Relaxed surfaces of Sc4AlN3 (P63/mmc)

Miller indices refer to the conventional cell with roughly a = 3.2 Å, c = 24.6 Å. A slab's termination, or an adsorbate's site, needn't be the most stable one. Unless it was free, the lattice is the bulk crystal's, which may come from another functional.

A (10-10) slab (8 Al, 24 N and 32 Sc atoms), relaxed in r2SCAN:
64
Lattice="3.194 0 0 0 24.8946 0 0 0 30.5745" pbc="T T F"
Al 0 18.671 7.885
Sc 1.597 16.247 8.509
Sc 1.597 21.095 8.509
N 0 15.162 9.412
N 0 22.18 9.412
Al 1.597 18.671 10.234
Sc 1.597 13.835 10.396
Sc 1.597 23.507 10.396
N 0 12.569 11.204
Sc 0 16.361 11.248
Sc 0 20.981 11.248
N 0 24.773 11.204
Sc 1.597 1.138 12.091
Sc 1.597 11.309 12.091
N 1.597 15.145 12.147
N 1.597 22.196 12.147
N 0 2.539 12.93
N 0 9.909 12.93
Sc 0 13.795 13.067
Sc 0 23.547 13.067
Al 0 18.671 13.254
Sc 1.597 3.716 13.707
Sc 1.597 8.732 13.707
N 1.597 12.478 13.907
N 1.597 24.864 13.907
Sc 1.597 16.277 14.055
Sc 1.597 21.065 14.055
Sc 0 1.257 14.783
Al 0 6.224 14.778
Sc 0 11.191 14.783
N 0 15.105 14.943
N 0 22.237 14.943
N 1.597 2.657 15.632
N 1.597 9.79 15.632
Sc 1.597 13.704 15.791
Al 1.597 18.671 15.797
Sc 1.597 23.638 15.791
Sc 0 3.829 16.52
Sc 0 8.618 16.52
N 0 0.031 16.667
N 0 12.416 16.667
Sc 0 16.163 16.868
Sc 0 21.179 16.868
Al 1.597 6.224 17.32
Sc 1.597 1.348 17.507
Sc 1.597 11.099 17.507
N 1.597 14.986 17.645
N 1.597 22.356 17.645
N 0 2.698 18.428
N 0 9.749 18.428
Sc 0 13.585 18.483
Sc 0 23.757 18.483
Sc 1.597 3.914 19.326
Sc 1.597 8.534 19.326
N 1.597 0.121 19.37
N 1.597 12.326 19.37
Sc 0 1.388 20.178
Sc 0 11.059 20.178
Al 0 6.224 20.34
N 1.597 2.715 21.163
N 1.597 9.733 21.163
Sc 0 3.799 22.066
Sc 0 8.648 22.066
Al 1.597 6.224 22.69

A (0001) slab (2 Al, 6 N and 8 Sc atoms), relaxed in r2SCAN with the first 9 atoms held:
16
Lattice="3.194 0 0 -1.597 2.7661 0 0 0 37.3658" pbc="T T F"
Sc 1.597 0.922 12.41
N 0 0 13.674
Sc 0 1.844 14.937
N 1.597 0.922 16.319
Sc 0 0 17.468
Al 0 1.844 19.897
Sc 0 0 22.326
N 1.597 0.922 23.475
Sc 0 1.844 24.858
Al 1.597 0.922 7.491
Sc 0 0 9.873
N 0 1.844 11.041
N 0 0 26.105
Sc 1.597 0.922 27.378
N 0 1.844 28.759
Sc 0 0 29.911

A (10-11) slab (8 Al, 24 N and 32 Sc atoms), relaxed in r2SCAN with the first 41 atoms held:
64
Lattice="3.194 0 0 1.597 25.0478 0 0 0 30.6686" pbc="T T F"
Sc 1.597 0.543 11.674
Al 1.597 18.048 11.764
N 3.194 11.76 11.993
Sc 1.597 22.978 12.312
Sc 3.194 15.532 12.412
N 3.194 1.815 12.743
Sc 1.597 10.403 12.77
Sc 3.194 20.36 12.948
N 1.597 14.288 13.201
N 3.194 24.131 13.367
N 3.194 8.927 13.533
Sc 1.597 2.855 13.786
Sc 3.194 12.812 13.965
N 1.597 21.4 13.992
Sc 1.597 7.683 14.323
Sc 3.194 0.237 14.423
Al 3.194 17.742 14.513
N 1.597 11.455 14.742
Al 3.194 5.167 14.971
Sc 3.194 22.672 15.061
Sc 1.597 15.226 15.161
N 1.597 1.509 15.492
Sc 3.194 10.097 15.519
Sc 1.597 20.054 15.697
N 3.194 13.982 15.951
N 1.597 23.826 16.117
N 1.597 8.622 16.283
Sc 3.194 2.55 16.536
Sc 1.597 12.507 16.714
N 3.194 21.095 16.741
Sc 3.194 7.378 17.072
Sc 3.194 24.98 17.172
Al 1.597 17.437 17.262
N 3.194 11.149 17.491
Al 1.597 4.862 17.72
Sc 1.597 22.367 17.81
Sc 3.194 14.921 17.91
N 3.194 1.204 18.242
Sc 1.597 9.792 18.268
N 1.597 13.677 18.7
N 3.194 23.52 18.866
Sc 3.194 20.996 7.629
N 1.597 21.982 8.475
Al 3.194 18.287 9.259
Sc 1.597 15.791 9.708
Sc 3.194 23.262 9.675
Sc 1.597 20.619 10.252
N 3.194 14.583 10.463
N 1.597 24.426 10.61
N 3.194 21.751 11.231
Sc 1.597 13.12 11.313
N 3.194 8.351 19.052
Sc 1.597 2.294 19.29
Sc 3.194 12.218 19.404
Sc 1.597 7.048 19.821
Sc 1.597 24.713 19.823
N 1.597 10.837 20.207
Al 3.194 4.571 20.439
Sc 3.194 9.499 20.907
N 1.597 0.903 20.96
N 1.597 8.032 21.759
Sc 3.194 1.916 21.961
Sc 3.194 6.83 22.508
Al 1.597 4.311 22.773

A (10-12) slab (8 Al, 24 N and 32 Sc atoms), relaxed in r2SCAN with the first 38 atoms held:
64
Lattice="3.194 0 0 0 25.5019 0 0 0 30.0475" pbc="T T F"
Sc 0 14.655 11.797
Sc 0 24.735 12.148
N 0 7.968 12.2
N 1.597 13.333 12.447
Sc 1.597 22.069 12.5
Sc 1.597 6.646 12.85
Sc 0 19.397 12.85
Sc 0 11.784 13.048
Al 0 4.075 13.224
N 1.597 0.383 13.348
N 1.597 10.351 13.674
N 0 23.102 13.674
N 1.597 20.319 14
Al 0 16.626 14.124
Sc 0 8.918 14.3
Sc 0 1.304 14.497
Sc 1.597 14.055 14.497
Sc 1.597 24.135 14.848
N 1.597 7.368 14.9
N 0 12.733 15.148
Sc 0 21.469 15.2
Sc 0 6.046 15.551
Sc 1.597 18.797 15.551
Sc 1.597 11.184 15.748
Al 1.597 3.475 15.924
N 0 25.284 16.048
N 0 9.751 16.374
N 1.597 22.502 16.374
N 0 19.719 16.7
Al 1.597 16.026 16.824
Sc 1.597 8.318 17
Sc 1.597 0.704 17.197
Sc 0 13.455 17.197
Sc 0 23.535 17.548
N 0 6.768 17.6
N 1.597 12.133 17.848
Sc 1.597 20.868 17.9
Sc 1.597 5.446 18.251
Sc 0 20.598 7.623
N 1.597 21.484 8.573
Al 0 17.728 8.941
Sc 1.597 15.19 9.13
N 0 13.916 9.76
Sc 0 22.631 9.906
Sc 1.597 19.94 10.192
Sc 1.597 12.359 10.454
N 0 10.963 11.003
N 1.597 23.675 10.963
N 0 20.959 11.291
Al 1.597 17.22 11.389
Sc 1.597 9.494 11.66
Sc 0 10.607 18.387
Al 0 2.881 18.658
N 1.597 24.644 18.756
N 1.597 9.138 19.044
N 0 21.929 19.085
Sc 0 7.743 19.594
Sc 0 0.161 19.855
Sc 1.597 22.973 20.141
N 1.597 6.186 20.288
Sc 0 4.912 20.917
Al 1.597 2.373 21.106
N 0 24.119 21.474
Sc 1.597 25.005 22.424
